Relaxed structures from a DFT study of the gas-phase oxidative addition Co(CH2CHCH2)(CO)2 + SiH4 → CoH(CH2CHCH2)(SiH3)(CO)2

They can include metastable forms and fragments. Learned potentials proposed many of the starting structures.

A free molecule (5 C, 1 Co, 9 H, 2 O and 1 Si atoms, singlet), relaxed in ωB97X-D3(BJ):
18
pbc="F F F"
Co -0.3 -0.274 -0.172
C 1.503 0.529 0.341
H 1.551 1.518 0.807
H 2.101 -0.234 0.847
C 1.348 0.463 -1.077
H 1.161 1.377 -1.648
C 1.122 -0.784 -1.67
H 0.831 -0.834 -2.723
H 1.589 -1.685 -1.264
C -0.106 -1.645 0.976
O -0.009 -2.475 1.752
C -1.705 -0.846 -1.101
O -2.607 -1.189 -1.705
H -0.888 1.082 -0.408
Si -1.227 1.03 1.426
H -2.716 1.026 1.385
H -0.804 2.46 1.472
H -0.844 0.482 2.761
